Relaxed crystal structures

ThAu3 (Pmmn), relaxed in r2SCAN:
{"group": "Pmmn", "origin": 2, "cell": {"a": 5.175, "b": 6.699, "c": 5.012}, "sites": [["Au", "2a", 0.25, 0.25, 0.1739], ["Au", "4e", 0.25, 0.4791, 0.6616], ["Th", "2b", 0.25, 0.75, 0.1592]]}

ThCuAu2 (Pmmn), relaxed in r2SCAN:
{"group": "Pmmn", "origin": 2, "cell": {"a": 5.246, "b": 6.86, "c": 4.604}, "sites": [["Cu", "2a", 0.25, 0.25, 0.1723], ["Au", "4e", 0.25, 0.4604, 0.6584], ["Th", "2b", 0.25, 0.75, 0.155]]}

ThAgAu2 (Pmmn), relaxed in r2SCAN:
{"group": "Pmmn", "origin": 2, "cell": {"a": 5.159, "b": 6.869, "c": 4.92}, "sites": [["Ag", "2a", 0.25, 0.25, 0.2037], ["Au", "4e", 0.25, 0.4803, 0.6871], ["Th", "2b", 0.25, 0.75, 0.1828]]}

ThPtAu2 (Pmmn), relaxed in r2SCAN:
{"group": "Pmmn", "origin": 2, "cell": {"a": 5.092, "b": 5.697, "c": 5.692}, "sites": [["Pt", "2a", 0.25, 0.25, 0.1691], ["Au", "4e", 0.25, 0.4984, 0.6311], ["Th", "2b", 0.25, 0.75, 0.1256]]}

Cu3Si (Pmmn), relaxed in PBEsol:
{"group": "Pmmn", "origin": 2, "cell": {"a": 4.069, "b": 5.13, "c": 4.42}, "sites": [["Cu", "2a", 0.25, 0.25, 0.1549], ["Cu", "4e", 0.25, 0.4989, 0.6663], ["Si", "2b", 0.25, 0.75, 0.1806]]}

MgCu2Ag (Pmmn), relaxed in PBEsol:
{"group": "Pmmn", "origin": 2, "cell": {"a": 4.415, "b": 5.443, "c": 4.739}, "sites": [["Ag", "2a", 0.25, 0.25, 0.1775], ["Cu", "4e", 0.25, 0.4995, 0.6568], ["Mg", "2b", 0.25, 0.75, 0.1673]]}

ThAu2Hg (Pmmn), relaxed in r2SCAN:
{"group": "Pmmn", "origin": 2, "cell": {"a": 5.087, "b": 7.023, "c": 5.047}, "sites": [["Hg", "2a", 0.25, 0.25, 0.2172], ["Au", "4e", 0.25, 0.494, 0.6977], ["Th", "2b", 0.25, 0.75, 0.1973]]}

ThAgAu2 (P63/mmc), relaxed in r2SCAN:
{"group": "P6_3/mmc", "cell": {"a": 4.739, "c": 9.154}, "sites": [["Th", "2c", "1/3", "2/3", 0.25], ["Ag", "2a", 0, 0, 0], ["Au", "4f", "1/3", "2/3", 0.5899]]}

ThAgAu2 (Fm-3m), relaxed in r2SCAN:
{"group": "Fm-3m", "cell": {"a": 7.049}, "sites": [["Th", "4a", 0, 0, 0], ["Ag", "4b", 0.5, 0.5, 0.5], ["Au", "8c", 0.25, 0.25, 0.25]]}

ThAu2Hg (Cmcm), relaxed in r2SCAN:
{"group": "Cmcm", "cell": {"a": 6.882, "b": 7.491, "c": 6.99}, "sites": [["Th", "4c", 0, 0.2166, 0.25], ["Au", "8e", 0.2854, 0, 0], ["Hg", "4c", 0, 0.7766, 0.25]]}
